Relaxed surfaces of SrNa3Ta4O12 (Im-3)

Miller indices refer to the conventional cell with roughly a = 7.8 Å. A slab's termination, or an adsorbate's site, needn't be the most stable one. Unless it was free, the lattice is the bulk crystal's, which may come from another functional.

A (100) slab (9 Na, 36 O, 3 Sr and 12 Ta atoms), relaxed in r2SCAN with the first 20 atoms held:
60
Lattice="7.8475 0 0 0 7.8475 0 0 0 25.4862" pbc="T T F"
O 1.754 3.924 11.624
O 6.093 3.924 11.624
O 0 1.685 11.693
O 0 6.162 11.693
Ta 1.962 1.962 11.901
Ta 5.886 1.962 11.901
Ta 1.962 5.886 11.901
Ta 5.886 5.886 11.901
O 3.924 2.239 12.108
O 3.924 5.609 12.108
O 2.17 0 12.177
O 5.678 0 12.177
Sr 0 0 13.862
Na 3.924 0 13.862
O 1.685 2.17 13.862
O 6.162 2.17 13.862
Na 0 3.924 13.862
Na 3.924 3.924 13.862
O 1.685 5.678 13.862
O 6.162 5.678 13.862
O 3.924 2.036 7.576
O 3.924 5.812 7.576
O 1.962 0 7.747
O 5.886 0 7.747
O 0 1.984 7.931
O 0 5.863 7.931
Ta 1.996 1.93 8.023
Ta 5.852 1.93 8.023
Ta 1.996 5.918 8.023
Ta 5.852 5.918 8.023
O 1.979 3.924 8.141
O 5.868 3.924 8.141
Na 0 0 9.846
Na 0 3.924 9.81
O 2.246 1.753 9.878
O 5.601 1.753 9.878
O 2.246 6.094 9.878
O 5.601 6.094 9.878
Sr 3.924 3.924 9.96
Na 3.924 0 10.07
O 2.194 0 15.567
O 5.653 0 15.567
O 3.924 2.277 15.582
O 3.924 5.57 15.582
Ta 1.983 1.95 15.924
Ta 5.865 1.95 15.924
Ta 1.983 5.898 15.924
Ta 5.865 5.898 15.924
O 0 1.658 16.047
O 1.728 3.924 16.041
O 6.119 3.924 16.041
O 0 6.19 16.047
Na 0 3.924 17.564
Na 0 0 17.744
Sr 3.924 3.924 17.724
Na 3.924 0 17.826
O 2.267 1.865 17.765
O 5.58 1.865 17.765
O 2.267 5.983 17.765
O 5.58 5.983 17.765

A (310) slab (15 Na, 60 O, 5 Sr and 20 Ta atoms), relaxed in r2SCAN with the first 35 atoms held:
100
Lattice="7.8475 0 0 -3.9238 12.408 0 0 0 28.1364" pbc="T T F"
O 0 3.438 11.948
O -1.685 5.649 12.174
O 1.685 5.649 12.174
O -1.754 11.525 12.284
O 1.754 11.525 12.284
O 3.924 7.335 12.663
Na 0 1.241 12.992
Na 3.924 1.241 12.992
Ta -1.962 7.445 12.992
Ta 1.962 7.445 12.992
O 0 7.554 13.32
O 2.17 3.365 13.7
O 5.678 3.365 13.7
O -2.239 9.24 13.809
O 2.239 9.24 13.809
O 3.924 11.452 14.035
Sr 0 4.963 14.232
Na 3.924 4.963 14.232
Ta -1.962 11.167 14.232
Ta 1.962 11.167 14.232
O 0 10.883 14.429
O 2.239 0.686 14.656
O 5.609 0.686 14.656
O 2.17 6.562 14.765
O 5.678 6.562 14.765
O 0 2.372 15.145
Ta 1.962 2.482 15.473
Ta 5.886 2.482 15.473
Na 0 8.686 15.473
Na 3.924 8.686 15.473
O 3.924 2.591 15.802
O -2.17 10.809 16.181
O 2.17 10.809 16.181
O 1.685 4.277 16.291
O 6.162 4.277 16.291
O -2.071 7.448 7.786
O 2.071 7.448 7.786
O 0 5.444 8.146
O 3.924 5.255 8.331
Ta 1.945 5.63 8.373
Ta 5.903 5.63 8.373
O 1.867 1.071 8.812
O 5.981 1.071 8.812
Na 0 2.502 8.931
Sr 3.924 2.495 9.142
O 0 8.732 9.177
Ta -1.95 8.622 9.321
Ta 1.95 8.622 9.321
O 3.924 8.482 9.603
O -2.13 10.547 9.601
O 2.13 10.547 9.601
O 1.839 4.2 9.772
O 6.008 4.2 9.772
Ta 1.954 0.011 10.283
Ta 5.894 0.011 10.283
O 0 12.352 10.282
Na 3.924 6.163 10.741
Na 0 6.332 10.745
O 0 0.019 10.76
O -1.724 8.286 11.214
O 1.724 8.286 11.214
O 2.194 1.821 11.336
O 5.654 1.821 11.336
O 3.924 3.976 11.589
Na 0 10.112 11.593
Ta 1.963 3.674 11.721
Ta 5.885 3.674 11.721
Sr 3.924 10.04 11.729
O 0 6.498 16.536
Na 3.924 12.314 16.54
Sr 0 12.327 16.61
Ta 1.941 6.133 16.827
Ta 5.906 6.133 16.827
O 3.924 5.993 16.914
O -2.211 8.154 17.097
O 2.211 8.154 17.097
O 1.708 1.477 17.187
O 6.139 1.477 17.187
O 0 9.932 17.698
Ta -1.964 9.824 18.049
Ta 1.964 9.824 18.049
O 3.924 9.997 18.222
O -1.824 5.9 18.676
O 1.824 5.9 18.676
O 3.924 1.196 18.832
Ta 1.923 1.177 19.02
Ta 5.924 1.177 19.02
Na 3.924 3.723 19.022
Sr 3.924 7.399 19.125
Na 0 7.377 19.158
O -1.773 11.587 19.159
O 1.773 11.587 19.159
O 0 0.811 19.332
Na 0 4.098 19.264
O -1.812 8.91 19.675
O 1.812 8.91 19.675
O 1.929 2.747 19.921
O 5.919 2.747 19.921
Na 0 10.469 20.241
Na 3.924 11.124 20.151

A (301) slab (15 Na, 60 O, 5 Sr and 20 Ta atoms), relaxed in r2SCAN with the first 40 atoms held:
100
Lattice="7.8475 0 0 3.9238 12.408 0 0 0 27.6111" pbc="T T F"
O 7.848 11.496 11.671
Na 3.924 4.963 11.78
Sr 7.848 4.963 11.78
Ta 5.886 11.167 11.78
Ta 9.809 11.167 11.78
O 3.924 10.839 11.89
O 6.162 7.022 12.466
O 9.533 7.022 12.466
O 1.754 0.533 12.663
O 6.093 0.533 12.663
O 3.924 2.285 12.736
Ta 1.962 2.482 13.021
Ta 5.886 2.482 13.021
Na 3.924 8.686 13.021
Na 7.848 8.686 13.021
O 7.848 2.679 13.306
O 2.17 4.43 13.379
O 5.678 4.43 13.379
O 6.162 10.35 13.576
O 9.533 10.35 13.576
O 3.924 6.532 14.152
Na 0 0 14.262
Sr 3.924 0 14.262
Ta 1.962 6.204 14.262
Ta 5.886 6.204 14.262
O 7.848 5.876 14.371
O 2.239 2.058 14.948
O 5.609 2.058 14.948
O 6.093 7.978 15.145
O 9.602 7.978 15.145
O 3.924 9.73 15.218
Na 3.924 3.722 15.503
Na 7.848 3.722 15.503
Ta 5.886 9.926 15.503
Ta 9.809 9.926 15.503
O 7.848 10.123 15.787
O 5.678 11.875 15.86
O 10.017 11.875 15.86
O 2.239 5.386 16.057
O 5.609 5.386 16.057
O 5.884 11.072 7.389
O 9.811 11.072 7.389
O 1.98 2.3 8.005
O 5.867 2.3 8.005
O 7.848 0.419 8.136
Na 7.848 10.028 8.117
Ta 1.953 0.275 8.247
Ta 5.894 0.275 8.247
Na 7.848 6.263 8.343
O 3.924 0.375 8.406
Na 3.924 6.313 8.512
Sr 3.924 9.863 8.489
O 5.624 7.921 8.61
O 10.071 7.921 8.61
O 7.848 3.995 9.16
Ta 1.957 3.621 9.36
Ta 5.891 3.621 9.36
O 3.924 3.555 9.545
O 2.099 5.512 9.867
O 5.748 5.512 9.867
O 5.689 12.192 10.052
O 10.006 12.192 10.052
O 7.848 7.276 10.33
Ta 5.883 7.57 10.433
Ta 9.812 7.57 10.433
Na 3.924 1.19 10.658
O 3.924 7.509 10.81
Na 7.848 1.081 10.869
O 6.053 9.439 10.861
O 9.642 9.439 10.861
O 1.654 2.809 11.029
O 6.193 2.809 11.029
O 7.848 1.591 16.659
Na 7.848 6.905 16.687
Sr 3.924 7.182 16.693
O 3.924 0.788 16.805
Ta 1.969 1.198 16.832
Ta 5.879 1.198 16.832
O 2.351 3.016 17.417
O 5.496 3.016 17.417
O 5.657 9.644 17.495
O 10.038 9.644 17.495
O 7.848 4.651 17.779
Na 7.848 11.214 18.04
Na 3.924 11.328 17.983
Ta 1.98 4.74 18.203
Ta 5.867 4.74 18.203
O 3.924 5.154 18.27
O 1.691 0.54 18.557
O 6.157 0.54 18.557
O 6.128 6.743 18.609
O 9.567 6.743 18.609
Ta 5.91 8.534 19.013
Ta 9.785 8.534 19.013
O 7.848 8.986 19.148
O 3.924 8.501 19.238
Na 3.924 2.623 19.348
Sr 7.848 2.271 19.39
O 1.832 3.911 19.809
O 6.016 3.911 19.809

A (110) slab (6 Na, 24 O, 2 Sr and 8 Ta atoms), relaxed in r2SCAN with the first 16 atoms held:
40
Lattice="6.7962 0 0 -2.2654 6.4075 0 0 0 26.1554" pbc="T T F"
O 1.986 3.402 11.617
Ta 1.133 1.602 11.666
Na 4.531 1.602 11.666
Na 0 4.806 11.666
Ta 3.398 4.806 11.666
O -1.986 6.21 11.715
O -0.28 2.262 12.906
O 2.305 5.917 12.906
O 2.226 1.084 13.249
O 4.251 3.948 13.249
O -0.04 4.834 14.098
Sr 0 0 14.441
Ta 3.398 0 14.441
Ta -1.133 3.204 14.441
Na 2.265 3.204 14.441
O 4.571 1.574 14.783
O 2.247 0.728 7.847
O 4.593 4.046 7.847
Na -2.162 6.335 8.63
O 4.692 1.488 8.842
Sr 2.415 3.098 8.813
Ta 3.404 0.009 9.058
Ta 5.657 3.195 9.058
O 0.301 4.593 9.085
O 0.343 1.999 9.871
O 2.761 5.418 9.871
O 2.677 0.741 10.605
O 4.724 3.637 10.605
O 0.41 2.345 15.507
O 2.456 5.239 15.507
O 2.402 0.411 16.062
O 4.943 4.006 16.062
Ta 1.075 1.716 17.131
Ta 3.271 4.822 17.131
O -2.256 6.401 17.196
O 2.654 2.929 17.325
Na 4.618 1.54 17.433
Na -0.055 4.844 17.467
O -0.058 2.584 18.217
O 2.075 5.601 18.217
